Relaxed structures from a DFT study of one Pt atom on free-standing monolayer 1H-MoS2 with a 21.8° tilt boundary of pentagons and heptagons, with Mo-Mo bonds

They can include metastable forms and reference structures, such as a clean host or a free molecule. Learned potentials proposed many of the starting structures, and made any amorphous part.

A slab (Mo40PtS80), relaxed in r2SCAN+rVV10:
121
Lattice="16.932 0 0 0 20.971 0 0 0 17" pbc="T T F"
S 4.785 9.448 6.768
S 13.26 9.449 6.782
S 4.786 11.522 6.768
S 13.26 11.522 6.782
S 3.652 1.435 6.897
S 12.135 1.449 6.886
S 9.022 2.299 6.874
S 6.11 3.328 6.926
S 3.001 4.421 6.945
S 11.477 4.426 6.926
S 8.454 5.483 6.881
S 16.915 5.475 6.945
S 5.457 6.508 6.901
S 13.932 6.507 6.934
S 2.375 7.425 6.868
S 10.853 7.43 6.851
S 7.87 8.693 6.904
S 16.335 8.691 6.933
S 1.863 10.485 6.891
S 10.335 10.485 6.879
S 7.871 12.278 6.904
S 16.335 12.28 6.933
S 2.375 13.546 6.868
S 10.853 13.541 6.852
S 5.457 14.462 6.901
S 13.932 14.464 6.934
S 8.455 15.487 6.882
S 16.916 15.496 6.946
S 3.001 16.549 6.945
S 11.478 16.544 6.926
S 6.11 17.643 6.927
S 9.022 18.672 6.874
S 3.652 19.535 6.897
S 12.136 19.522 6.886
S 6.593 0 6.962
S 14.568 3.343 6.98
S 14.568 17.627 6.98
S 0.552 2.309 7.055
S 0.552 18.662 7.056
S 15.09 0 7.167
Mo 6.685 5.117 8.446
Mo 9.062 7.22 8.44
Mo 6.112 8.26 8.437
Mo 2.991 9.076 8.449
Mo 11.45 9.076 8.446
Mo 8.552 10.485 8.434
Mo 2.991 11.895 8.449
Mo 11.45 11.895 8.446
Mo 6.112 12.711 8.437
Mo 9.062 13.751 8.44
Mo 6.685 15.853 8.446
Mo 4.716 0 8.509
Mo 13.105 0 8.526
Mo 10.399 1.17 8.456
Mo 7.269 1.841 8.456
Mo 4.304 3.115 8.486
Mo 12.735 3.13 8.503
Mo 1.189 4.141 8.523
Mo 9.632 4.109 8.454
Mo 15.129 5.122 8.506
Mo 3.629 6.147 8.465
Mo 12.075 6.149 8.465
Mo 0.594 7.229 8.476
Mo 14.572 8.268 8.465
Mo 0.087 10.485 8.458
Mo 14.572 12.703 8.465
Mo 0.594 13.742 8.477
Mo 3.629 14.824 8.465
Mo 12.075 14.822 8.465
Mo 15.129 15.848 8.506
Mo 1.189 16.83 8.524
Mo 9.632 16.861 8.454
Mo 12.736 17.841 8.504
Mo 4.305 17.856 8.486
Mo 7.269 19.13 8.456
Mo 10.399 19.8 8.456
Mo 2.035 1.22 8.597
Mo 15.652 1.959 8.633
Mo 15.652 19.012 8.633
Mo 2.036 19.751 8.598
Pt 0.134 -0.001 9.84
S 6.648 0 9.975
S 9.018 2.307 10.03
S 6.146 3.35 9.992
S 3.045 4.458 10.038
S 11.44 4.455 10.02
S 8.45 5.497 10.007
S 5.478 6.522 9.994
S 13.906 6.541 10.022
S 10.833 7.445 10.046
S 7.87 8.699 9.967
S 16.33 8.711 9.998
S 1.873 10.485 10.011
S 10.323 10.485 10.001
S 7.87 12.271 9.967
S 16.331 12.26 9.998
S 10.834 13.525 10.046
S 5.478 14.449 9.994
S 13.906 14.43 10.022
S 8.45 15.474 10.007
S 3.045 16.512 10.039
S 11.44 16.516 10.02
S 6.146 17.62 9.992
S 9.018 18.663 10.03
S 3.75 1.479 10.148
S 12.051 1.465 10.102
S 14.506 3.421 10.106
S 16.915 5.527 10.06
S 2.393 7.447 10.057
S 4.798 9.449 10.113
S 13.242 9.45 10.129
S 4.798 11.521 10.113
S 13.242 11.521 10.129
S 2.393 13.524 10.057
S 16.915 15.444 10.061
S 14.506 17.55 10.107
S 3.751 19.491 10.149
S 12.051 19.506 10.103
S 14.798 0.001 10.232
S 0.575 2.407 10.191
S 0.576 18.563 10.191

A slab (Mo40PtS80), relaxed in r2SCAN+rVV10:
121
Lattice="16.932 0 0 0 20.971 0 0 0 17" pbc="T T F"
S 10.854 7.427 6.841
S 4.819 9.435 6.788
S 13.277 9.448 6.77
S 10.369 10.485 6.849
S 4.82 11.533 6.788
S 13.277 11.522 6.77
S 10.855 13.544 6.84
S 3.631 1.431 6.885
S 12.122 1.446 6.883
S 9.011 2.286 6.864
S 6.098 3.305 6.917
S 2.986 4.41 6.933
S 11.475 4.42 6.92
S 8.454 5.468 6.877
S 16.913 5.474 6.936
S 5.452 6.457 6.875
S 13.932 6.51 6.922
S 2.385 7.419 6.857
S 7.877 8.707 6.909
S 16.354 8.691 6.92
S 1.89 10.485 6.874
S 7.878 12.265 6.908
S 16.354 12.279 6.92
S 2.386 13.551 6.857
S 5.453 14.513 6.875
S 13.933 14.46 6.921
S 8.455 15.503 6.876
S 16.914 15.496 6.936
S 2.986 16.56 6.932
S 11.476 16.551 6.919
S 6.098 17.665 6.916
S 9.011 18.686 6.863
S 3.631 19.54 6.884
S 12.123 19.525 6.882
S 6.572 0 6.952
S 0.532 2.309 7.043
S 14.558 3.343 6.966
S 14.559 17.627 6.966
S 0.533 18.662 7.042
S 15.075 0 7.155
Mo 7.26 1.828 8.449
Mo 9.628 4.086 8.448
Mo 6.679 5.087 8.435
Mo 9.067 7.211 8.428
Mo 6.084 8.188 8.424
Mo 3.006 9.07 8.436
Mo 11.463 9.077 8.433
Mo 0.111 10.485 8.444
Mo 8.622 10.486 8.42
Mo 3.007 11.9 8.436
Mo 11.464 11.894 8.432
Mo 6.085 12.781 8.423
Mo 9.068 13.761 8.427
Mo 6.679 15.884 8.435
Mo 9.628 16.885 8.447
Mo 7.26 19.142 8.449
Mo 4.696 0 8.502
Mo 13.099 0 8.518
Mo 10.379 1.161 8.456
Mo 4.288 3.102 8.476
Mo 12.736 3.121 8.498
Mo 1.179 4.133 8.515
Mo 15.122 5.124 8.495
Mo 3.629 6.125 8.454
Mo 12.077 6.148 8.455
Mo 0.603 7.226 8.465
Mo 14.588 8.269 8.452
Mo 14.588 12.701 8.451
Mo 0.603 13.745 8.464
Mo 3.63 14.845 8.453
Mo 12.078 14.823 8.454
Mo 15.123 15.847 8.494
Mo 1.18 16.837 8.514
Mo 12.736 17.85 8.497
Mo 4.288 17.869 8.475
Mo 10.38 19.81 8.456
Mo 2.016 1.223 8.585
Mo 15.633 1.959 8.624
Mo 15.633 19.012 8.623
Mo 2.016 19.747 8.585
Pt 0.12 0 9.822
S 7.875 8.715 9.935
S 7.876 12.257 9.935
S 6.626 0 9.972
S 9.002 2.299 10.031
S 6.132 3.33 9.984
S 3.032 4.449 10.03
S 11.44 4.452 10.012
S 8.448 5.487 9.992
S 16.912 5.528 10.049
S 5.474 6.475 9.996
S 13.908 6.547 10.01
S 2.403 7.443 10.044
S 10.833 7.445 10.033
S 16.349 8.713 9.984
S 1.9 10.485 10
S 10.356 10.486 10.003
S 16.349 12.257 9.984
S 2.404 13.528 10.043
S 10.834 13.526 10.033
S 13.909 14.424 10.01
S 5.475 14.495 9.995
S 16.913 15.442 10.048
S 8.448 15.484 9.991
S 3.033 16.521 10.03
S 11.44 16.519 10.011
S 6.133 17.641 9.983
S 9.003 18.672 10.03
S 3.728 1.477 10.141
S 12.043 1.464 10.095
S 14.499 3.427 10.101
S 4.831 9.437 10.066
S 13.259 9.45 10.114
S 4.833 11.532 10.065
S 13.26 11.521 10.114
S 14.5 17.543 10.1
S 3.728 19.494 10.14
S 12.043 19.506 10.095
S 14.784 -0.001 10.23
S 0.558 2.404 10.185
S 0.558 18.566 10.184
